Relaxed crystal structures

TaTe4I (P-1), relaxed in r2SCAN+rVV10:
{"group": "P-1", "cell": {"a": 6.729, "b": 7.918, "c": 8.568, "alpha": 112.53, "beta": 102.53, "gamma": 101.03}, "sites": [["Ta", "2i", 0.2495, 0.0013, 0.4989], ["Te", "2i", 0.0315, 0.8773, 0.7069], ["Te", "2i", 0.1198, 0.3288, 0.6704], ["Te", "2i", 0.3836, 0.8568, 0.1916], ["Te", "2i", 0.4614, 0.7483, 0.5751], ["I", "2i", 0.2489, 0.4004, 0.0728]]}

BiTeCl (P63mc), relaxed in r2SCAN+rVV10:
{"group": "P6_3mc", "cell": {"a": 4.257, "c": 12.628}, "sites": [["Bi", "2b", "1/3", "2/3", 0], ["Te", "2b", "1/3", "2/3", 0.3619], ["Cl", "2a", 0, 0, 0.1324]]}

Tl2TeI6 (P21/c), relaxed in r2SCAN+rVV10:
{"group": "P2_1/c", "cell": {"a": 7.682, "b": 8.34, "c": 13.541, "beta": 123.75}, "sites": [["Tl", "4e", 0.2903, 0.096, 0.753], ["Te", "2a", 0, 0, 0], ["I", "4e", 0.1619, 0.0061, 0.2553], ["I", "4e", 0.2266, 0.6947, 0.0394], ["I", "4e", 0.3616, 0.1917, 0.0443]]}

Bi(TeO3)I (P21/c), relaxed in r2SCAN+rVV10:
{"group": "P2_1/c", "cell": {"a": 9.074, "b": 7.078, "c": 8.014, "beta": 104.23}, "sites": [["Bi", "4e", 0.0951, 0.1265, 0.328], ["Te", "4e", 0.2371, 0.6784, 0.507], ["I", "4e", 0.3705, 0.1636, 0.6474], ["O", "4e", 0.0696, 0.6473, 0.9721], ["O", "4e", 0.1084, 0.0029, 0.8748], ["O", "4e", 0.2093, 0.6202, 0.7273]]}
